Relaxed structures: amorphous Sb5Se50S45

A learned potential made each cell by melting and quenching, and DFT then relaxed it at 0 K.

A cell of the glass, with its volume free (S44Sb4Se49), relaxed in r2SCAN+rVV10:
97
Lattice="14.1338 0 0 0 14.1338 0 0 0 14.1338" pbc="T T T"
S 8.16 3.005 0.03
S 10.847 12.327 0.208
S 1.939 8.87 0.366
S 9.61 4.429 0.554
Se 4.272 11.379 0.567
Se 13.956 11.462 0.84
Se 11.119 0.316 0.92
Se 6.238 3.607 0.888
Se 9.053 8.288 0.9
S 3.044 2.012 0.961
S 11.262 3.521 1.317
Se 2.802 5.677 1.302
Se 0.794 13.49 1.281
S 7.145 9.316 1.426
S 3.732 9.495 1.46
Se 7.4 14.06 1.661
S 4.098 1.449 2.645
S 11.595 9.685 2.95
Se 12.233 0.265 2.976
Se 7.681 1.879 3.118
Se 9.885 11.092 3.091
Se 2.196 12.781 3.138
Se 6.267 12.675 3.157
S 11.351 3.755 3.366
Se 5.129 6.452 3.471
Se 13.673 6.592 3.47
S 8.226 5.681 3.563
Se 11.405 5.947 3.597
Sb 6.544 8.832 3.776
S 2.682 0.638 3.902
S 13.021 10.238 4.335
S 8.568 7.557 4.355
S 3.357 7.062 4.632
Se 10.714 0.675 4.76
S 6.753 1.16 4.946
Se 8.668 10.472 4.975
Se 7.591 13.172 5.039
Se 7.224 4.554 5.177
Se 3.594 10.449 5.391
Se 14.117 7.267 5.651
S 11.043 12.933 5.834
S 12.672 8.986 5.89
S 8.914 3.575 6.194
Se 0.129 0.229 6.339
Se 4.4 12.348 6.382
Se 4.046 6.87 6.73
Se 12.365 3.433 6.762
S 1.737 10.031 6.819
Se 0.219 2.39 7.353
Se 3.389 4.735 7.463
Se 12.476 13.373 7.486
Se 7.388 7.122 7.723
S 5.97 11.444 7.738
Se 5.116 1.029 7.771
Se 11.372 6.615 7.873
Sb 9.483 4.662 8.334
Se 8.586 8.984 8.319
S 2.034 11.137 8.409
Se 8.559 0.239 8.521
S 11.053 2.734 8.451
Se 1.578 5.22 8.867
Se 3.172 1.169 9.068
Se 10.6 8.165 9.353
Sb 6.288 13.289 9.392
S 5.941 6.619 9.533
Sb 3.899 9.434 9.521
S 7.625 3.577 9.777
Se 13.525 10.903 10.204
Se 13.999 0.279 10.253
Se 8.483 1.686 10.382
S 7.946 11.388 10.529
S 5.868 8.194 10.732
Se 3.911 2.6 10.775
Se 2.585 6.126 10.803
S 2.072 8.244 10.767
Se 4.014 11.492 11.196
S 0.503 12.552 11.201
S 12.133 0.654 11.464
S 10.195 5.393 11.451
Se 11.557 10.658 11.453
S 8.922 12.769 11.605
S 12.347 2.497 12.235
Se 8.232 6.162 12.248
S 12.903 7.64 12.156
Se 4.962 1.174 12.323
S 5.436 10.983 12.813
S 1.126 3.628 12.941
Se 11.74 5.916 12.926
S 8.695 8.213 12.854
S 12.181 9.304 13.085
S 5.188 4.629 13.265
S 1.289 10.462 13.554
S 3.307 0.548 13.663
S 13.889 2.321 13.66
Se 8.777 11.982 13.743
S 4.426 6.331 14.022
Se 0.899 5.542 14.073

A cell of the glass, with its volume free (S45Sb6Se50), relaxed in r2SCAN+rVV10:
101
Lattice="14.3046 0 0 0 14.3046 0 0 0 14.3046" pbc="T T T"
S 9.347 11.73 0.319
S 13.146 1.613 0.35
S 1.121 5.916 0.396
S 0.431 12.248 0.592
S 7.307 0.148 0.906
Se 9.363 7.823 0.868
Se 6.161 7.559 1.122
S 5.033 3.278 1.28
Se 7.014 4.277 1.428
Se 10.339 3.514 1.547
S 11.523 7.9 1.461
Se 6.182 9.933 1.507
Se 13.836 10.53 1.613
Se 12.403 4.608 1.682
Se 1.199 13.788 1.998
Se 3.586 4.711 2.069
Sb 8.706 10.042 2.134
S 11.896 11.489 2.191
S 10.203 0.039 2.486
Se 13.657 0.787 2.482
S 8.172 13.903 2.611
S 11.9 6.456 2.828
Se 2.881 8.964 2.927
Se 10.404 2.02 3.409
Se 4.689 0.69 3.537
Se 7.455 4.58 3.702
Se 1.854 7.142 3.654
S 2.758 1.723 3.822
Se 3.224 3.815 4.281
Se 11.577 11.084 4.321
Se 1.914 10.637 4.421
Sb 5.778 6.403 4.546
S 7.789 7.919 4.637
S 5.042 11.676 4.844
Se 7.295 11.345 5.032
Se 13.431 12.462 5.213
S 13.688 3.684 5.588
S 13.877 5.754 5.608
Se 4.731 13.701 5.558
S 12.727 0.117 5.718
Se 7.437 2.008 5.664
Se 0.606 9.331 5.666
Se 9.902 5.599 6.047
S 7.51 9.415 6.033
Se 10.326 3.36 6.577
Se 5.675 3.123 6.835
S 7.73 0.246 6.961
Se 6.237 5.377 6.993
S 3.421 8.121 6.995
S 11.674 8.826 6.982
S 12.497 3.253 7.167
S 1.627 12.778 7.168
S 11.161 10.759 7.449
Sb 2.764 5.729 7.531
Sb 0.618 0.6 7.636
Se 0.222 6.308 7.638
Sb 13.707 11.354 7.704
Se 9.716 0.35 7.944
S 9.288 6.59 7.91
S 4.925 8.534 8.322
Se 11.174 7.481 8.66
S 12.858 13.671 8.693
Se 8.01 11.204 8.914
S 4.877 12.78 8.873
Se 9.465 1.949 9.648
Se 7.672 9.071 9.814
Se 1.931 0.947 9.936
S 2.951 5.958 9.935
S 6.605 12.63 9.875
S 1.188 3.016 9.994
Se 3.253 11.794 10.19
S 13.433 2.589 10.332
S 12.6 4.389 10.32
S 6.401 4.618 10.318
Sb 3.368 8.387 10.256
S 5.565 1.457 10.549
S 4.806 3.361 10.49
S 13.435 8.795 10.806
Se 13.458 13.304 10.866
S 8.923 0.736 11.429
S 10.601 10.005 11.689
Se 0.352 10.282 11.922
Se 5.377 8.191 11.961
Se 8.575 9.337 12.003
S 11.913 8.41 12.09
Se 11.498 13.007 12.095
Se 4.175 11.882 12.313
Se 7.005 5.096 12.405
Se 10.231 5.786 12.354
Se 12.339 4.896 12.538
S 10.594 0.676 12.583
Se 5.534 0.844 12.678
S 8.863 4.002 12.712
Se 1.462 4.624 12.769
S 3.705 13.953 12.993
Se 1.836 8.93 13.211
S 0.342 1.2 13.439
Se 2.048 2.62 13.775
Se 7.595 12.603 13.765
Se 4.372 7.261 13.966
S 0.202 7.55 14.097

A cell of the glass, with its volume free (S45Sb4Se50), relaxed in r2SCAN+rVV10:
99
Lattice="14.3115 0 0 0 14.3115 0 0 0 14.3115" pbc="T T T"
Se 2.252 7.184 0.108
Se 2.791 4.874 0.201
Se 9.753 6.775 0.305
Sb 12.9 3.641 0.482
Se 6.135 6.506 0.539
Se 1.714 10.582 0.685
Se 2.279 14.229 0.878
S 6.701 8.46 1.216
S 10.549 3.6 1.425
S 3.791 10.7 1.467
S 13.629 5.745 1.596
Se 8.952 8.417 1.709
Se 12.025 9.717 1.678
Se 7.104 2.007 1.879
S 11.068 11.697 1.996
S 13.7 2.069 2.237
Se 5.619 5.282 2.514
Se 0.539 11.509 2.503
Se 7.568 4.051 2.929
Sb 11.616 1.041 2.976
S 3.847 9.457 3.068
S 8.049 11.06 3.14
S 13.682 9.777 3.164
S 5.497 1.262 3.255
Se 2.373 6.135 3.311
Se 12.279 6.138 3.292
S 9.953 11.49 3.693
Se 2.698 3.878 4.039
S 12.783 13.753 4.475
Se 7.763 6.97 4.603
Se 10.954 2.994 4.697
S 3.816 10.679 4.739
Se 12.743 4.48 4.887
S 6.293 1.186 5.127
S 3.215 7.06 5.125
Se 2.066 0.148 5.166
Se 7.176 12.003 5.427
S 8.978 8.525 5.657
S 1.737 8.303 5.809
Se 5.715 10.212 5.752
Sb 13.997 1.015 5.891
Se 1.746 3.873 6.144
Se 6.299 6.113 6.243
S 5.522 2.714 6.282
S 10.725 7.781 6.294
Se 0.117 7.144 6.634
S 6.913 4.091 6.909
Se 13.22 11.064 6.971
S 3.04 0.581 7.131
Se 9.55 2.345 7.401
Se 6.262 13.109 7.551
S 3.176 4.252 7.81
Se 2.345 11.615 7.918
S 0.733 10.223 8.04
S 11.533 1.677 8.143
S 14.285 14.154 8.085
S 1.456 1.209 8.332
S 2.954 6.235 8.373
Se 10.124 7.013 8.382
S 11.653 10.651 8.433
Se 12.767 3.397 8.687
S 1.005 6.551 8.71
Se 8.185 13.698 8.678
S 8.17 1.58 8.968
Se 12.223 6.772 9.298
Se 6.23 9.935 9.65
Se 11.492 12.397 9.809
S 4.617 0.991 9.944
S 7.311 5.868 10.154
Se 2.407 12.512 10.201
S 8.242 10.524 10.36
Se 4.6 13.1 10.432
Se 12.848 8.656 10.689
S 12.385 3.655 10.895
S 13.42 12.31 10.891
Se 9.278 5.935 11.213
S 5.455 8.574 11.226
Se 3.232 1.958 11.319
S 2.027 9.33 11.321
Se 5.718 5.305 11.503
S 10.614 0.853 11.555
S 8.131 12.194 11.553
Se 12.676 1.631 11.689
Se 6.533 3.102 12.028
Sb 1.376 6.988 11.97
Se 3.925 9.665 12.378
S 13.345 7.567 12.539
Se 9.554 7.857 12.487
Se 13.216 11.61 12.971
Se 4.715 2.362 13.201
Se 1.184 3.938 13.177
Se 9.654 0.901 13.547
S 8.257 11.646 13.548
S 3.578 13.281 13.547
S 0.676 0.267 13.695
Se 9.313 3.206 13.954
Se 5.653 13.611 14.028
S 13.286 13.556 14.098
S 6.371 11.408 14.225

A cell of the glass, with its volume free (S45Sb6Se50), relaxed in r2SCAN+rVV10:
101
Lattice="14.3679 0 0 0 14.3679 0 0 0 14.3679" pbc="T T T"
Se 7.166 13.388 0.067
S 4.964 13.338 0.267
Se 7.449 4.582 0.445
S 4.374 2.943 0.525
Se 1.688 8.73 0.69
S 13.174 3.637 0.835
Se 6.492 2.485 1.021
Se 6.599 8.446 0.999
S 10.686 0.207 1.101
S 8.277 9.993 1.247
Se 13.947 13.186 1.174
S 11.873 8.009 1.564
S 0.12 9.874 1.708
Sb 4.377 5.093 1.868
Se 9.979 6.739 1.887
S 9.335 1.334 2.127
S 1.987 5.6 2.083
Se 4.271 13.627 2.337
S 0.639 11.72 2.454
Se 10.154 4.438 2.964
S 5.702 8.304 3.016
Se 7.801 14.266 3.084
Se 4.185 11.496 3.301
S 13.531 5.19 3.638
S 9.22 7.822 3.602
S 10.992 11.308 3.594
S 1.281 0.67 3.667
Se 1.252 4.537 3.919
Sb 7.145 6.405 3.857
Se 13.795 1.701 4.332
Se 5.308 2.413 4.282
S 12.289 0.077 4.36
S 12.27 10.025 4.361
S 6.073 11.565 4.48
Se 7.374 1.311 4.874
S 9.283 11.561 4.902
S 13.009 6.651 4.981
Se 9.563 4.843 5.107
Se 2.61 0.104 5.316
S 3.819 1.898 5.826
Se 13.83 10.96 6.047
Se 4.877 8.434 6.102
S 5.808 12.856 6.056
Se 9.171 9.873 6.219
Se 6.749 7.134 6.35
Se 11.83 13.717 6.404
Sb 12.294 4.867 6.55
S 3.156 6.911 6.713
S 3.91 5.129 6.795
S 9.775 14.339 6.896
Sb 12.429 9.215 7.422
S 5.07 11.794 7.637
Se 8.125 2.87 7.797
S 10.629 6.186 7.868
S 1.167 11.57 7.905
S 10.356 10.443 8.024
S 0.621 3.281 8.095
S 14.31 5.206 8.108
S 9.877 1.586 8.224
S 2.231 9.947 8.213
Se 6.322 1.558 8.38
Se 13.272 2.01 8.715
Se 6.85 11.044 8.73
S 4.928 4.877 8.754
Se 0.848 8.29 9.049
Se 5.559 8.258 9.668
Se 13.376 9.527 9.845
Se 11.333 6.115 9.966
Se 4.094 6.373 10.044
Se 7.584 7.253 10.221
S 1.908 14.215 10.165
Se 10.307 13.088 10.305
S 10.796 4.028 10.467
Se 6.711 12.352 10.691
Se 6.478 1.603 10.838
Se 3.45 2.846 10.826
Se 12.63 2.829 10.823
Se 10.823 10.969 11.219
Sb 1.042 12.116 11.193
Se 7.721 3.416 11.293
S 1.594 4.026 11.284
S 4.714 12.05 11.519
Se 3.128 0.758 11.793
S 13.39 13.331 11.832
S 3.182 8.926 11.945
Se 9.284 14.344 11.965
S 7.466 7.025 12.406
Sb 5.917 5.071 12.714
S 1.346 9.119 12.844
Se 4.703 10.235 12.848
Se 12.362 11.74 12.917
Se 12.989 6.399 13.025
Se 10.825 1.059 13.43
Se 1.637 4.388 13.449
S 2.094 12.443 13.474
Se 11.758 4.502 13.725
Se 11.621 8.163 13.783
Se 7.926 11.216 13.842
S 0.252 2.712 14.145
Se 4.204 6.65 14.213
S 1.247 14.039 14.356

A cell of the glass, with its volume free (S45Sb4Se50), relaxed in r2SCAN+rVV10:
99
Lattice="14.4495 0 0 0 14.4495 0 0 0 14.4495" pbc="T T T"
S 1.102 3.101 0.087
S 10.039 1.951 0.391
Se 12.215 13.082 0.572
S 6.071 9.677 1.025
Se 10.563 11.473 1.102
S 3.688 14.154 1.234
S 8.063 9.342 1.319
Se 0.375 10.25 1.417
Se 12.251 5.846 1.519
S 6.091 6.064 1.614
S 11.357 9.44 1.568
Se 6.126 2.309 1.887
Se 5.752 0.046 2.1
Se 12.799 3.791 2.436
Sb 3.898 5.185 2.353
S 2.802 12.918 2.584
S 14.354 9.012 3.118
Sb 0.048 0.284 3.151
Se 0.596 4.015 3.205
Se 9.353 4.069 3.496
Se 12.121 9.301 3.599
Se 13.168 12.547 3.62
Se 5.163 3.384 3.77
S 3.646 8.597 3.846
S 9.205 6.251 3.872
S 2.221 14.08 4.182
Se 9.793 0.061 4.36
Se 7.149 6.686 4.534
Se 9.203 12.257 4.521
Se 3.693 6.493 4.639
S 13.401 1.354 5.045
S 10.593 3.443 5.189
Se 2.398 9.728 5.21
S 0.323 4.313 5.348
Se 14.205 6.479 5.576
Sb 12.029 13.819 5.576
Se 2.861 2.31 6.13
S 6.212 1.663 6.492
Se 4.96 11.833 6.517
S 4.418 0.752 6.588
S 6.965 10.679 6.568
S 8.314 12.121 6.649
S 0.763 12.44 6.614
Se 9.016 3.32 6.782
Se 7.01 6.492 6.889
Se 9.834 8.557 7.033
S 3.666 10.169 7.014
S 5.475 4.903 7.188
Se 13.06 9.42 7.308
Se 0.863 6.998 7.477
S 10.932 10.299 7.55
Se 12.691 3.207 7.748
Se 9.443 1.282 7.911
S 1.893 13.436 7.934
S 12.243 5.404 8.134
Se 6.209 3.089 8.225
Se 14.42 10.973 8.24
Se 2.007 2.547 8.285
Se 0.559 0.695 8.552
Se 3.791 6.752 9.011
S 13.764 6.138 9.137
S 9.56 7.421 9.121
S 12.221 2.277 9.66
S 10.156 2.126 9.796
S 5.799 7.062 10.027
S 2.666 8.32 10.082
Se 6.912 12.474 10.153
S 5.064 13.671 10.186
S 10.917 8.138 10.344
Se 6.116 10.273 10.332
Se 6.706 5.246 10.753
Se 13.59 10.306 11.333
Se 0.672 3.217 11.391
S 1.338 7.409 11.386
Se 2.964 2.911 11.46
Se 9.941 9.796 11.569
S 14.337 1.261 11.923
Se 7.868 1.233 11.996
Se 14.277 12.345 12.222
Se 4.736 10.358 12.271
S 8.268 8.694 12.414
Se 4.766 13.927 12.352
S 10.037 4.593 12.512
S 5.791 1.402 12.765
Se 2.395 6.104 12.768
S 12.375 13.294 12.807
S 11.975 4.224 12.886
Se 5.783 4.702 12.872
S 12.994 9.15 13.132
Se 9.203 0.167 13.512
S 12.885 5.787 13.836
Sb 5.643 7.101 13.879
Se 3.207 2.949 13.965
S 5.804 11.159 14.042
S 0.243 8.78 14.17
Se 0.094 1.18 14.251
Se 8.81 7.744 14.348
Se 8.939 3.675 14.351
S 3.201 7.362 14.413

A cell of the glass, with its volume free (S45Sb6Se50), relaxed in r2SCAN+rVV10:
101
Lattice="14.3687 0 0 0 14.3687 0 0 0 14.3687" pbc="T T T"
Se 7.953 9.104 0.167
Se 2.585 5.658 0.279
Se 1.369 3.612 0.362
Se 8.901 11.318 0.475
Se 2.98 1.958 0.775
Se 4.515 12.028 0.853
Se 14.251 13.715 1.217
Se 12.918 1.394 1.326
S 8.947 5.256 1.255
S 0.135 9.04 1.693
Se 7.782 1.058 1.875
Se 6.535 8.704 1.952
Se 10.164 3.624 2.087
Se 9.712 14.079 2.052
Se 11.213 9.678 2.413
Se 1.282 10.652 2.643
Se 2.497 0.905 2.841
S 3.319 9.697 2.758
S 11.501 0.84 2.874
S 11.929 4.704 2.912
Se 11.912 11.824 2.982
Se 13.021 8.343 3.154
Se 4.498 5.645 3.366
S 7.563 7.36 3.409
S 2.527 4.647 3.73
Se 0.994 6.151 4.027
Se 3.868 1.93 4.44
S 11.279 5.663 4.581
S 3.928 9.279 4.621
Sb 8.741 11.489 4.566
Se 5.565 0.261 4.902
Se 14.359 2.437 5.119
Se 5.714 4.819 5.194
Se 11.109 12.319 5.191
S 4.615 11.167 5.301
Se 7.389 8.293 5.383
Se 8.602 2.206 5.464
S 1.778 13.478 5.588
Se 9.463 9.313 5.757
Se 14.221 12.416 5.805
S 1.492 6.751 6.143
Se 11.339 4.209 6.278
Se 1.228 8.907 6.292
Se 6.598 1.583 6.513
S 7.748 12.68 6.5
Se 13.617 4 6.754
Sb 10.406 0.995 6.884
Sb 1.469 1.197 6.892
Sb 4.828 6.364 7.092
S 4.64 10.814 7.324
Se 13.48 8.981 7.367
S 9.306 13.22 7.7
S 2.827 11.156 8.123
Se 13.936 12.605 8.132
S 13.822 0.438 8.223
Se 10.503 7.035 8.159
S 4.782 13.999 8.239
S 4.268 4.411 8.502
Se 6.979 6.645 8.53
S 8.733 3.8 8.94
Se 1.486 5.345 9.007
S 8.593 9.917 9.045
S 9.67 2.009 9.132
Se 2.892 13.315 9.051
S 13.745 6.143 9.282
S 10.32 8.928 9.333
S 13.945 8.169 9.365
S 4.092 8.459 9.731
Se 10.069 5.379 9.836
S 6.141 14.056 9.784
S 6.058 1.66 10.308
Sb 5.752 5.256 10.32
Se 5.325 10.235 10.483
Se 2.224 2.06 10.739
Se 7.447 9.578 11.002
Se 1.616 4.273 11.143
S 4.185 7.063 11.166
Se 12.03 3.194 11.368
Se 9.866 13.598 11.554
Se 4.372 1.842 11.733
S 10.608 11.483 11.834
S 12.707 1.184 11.919
S 12.072 7.249 12.032
Se 1.692 9.647 11.955
S 14.333 12.669 12.059
S 14.225 10.712 12.589
S 11.121 0.359 12.942
S 13.41 6.009 13.037
Sb 9.322 5.334 13.173
S 7.09 6.498 13.196
S 6.668 13.753 13.204
S 12.336 4.324 13.346
S 4.142 4.814 13.295
S 10.53 7.523 13.32
S 4.668 13.566 13.649
Se 1.091 13.808 13.622
S 10.859 11.201 13.817
Se 7.358 1.342 13.942
S 2.796 9.222 13.853
S 4.583 10.166 13.976
Se 6.057 4.884 14.362
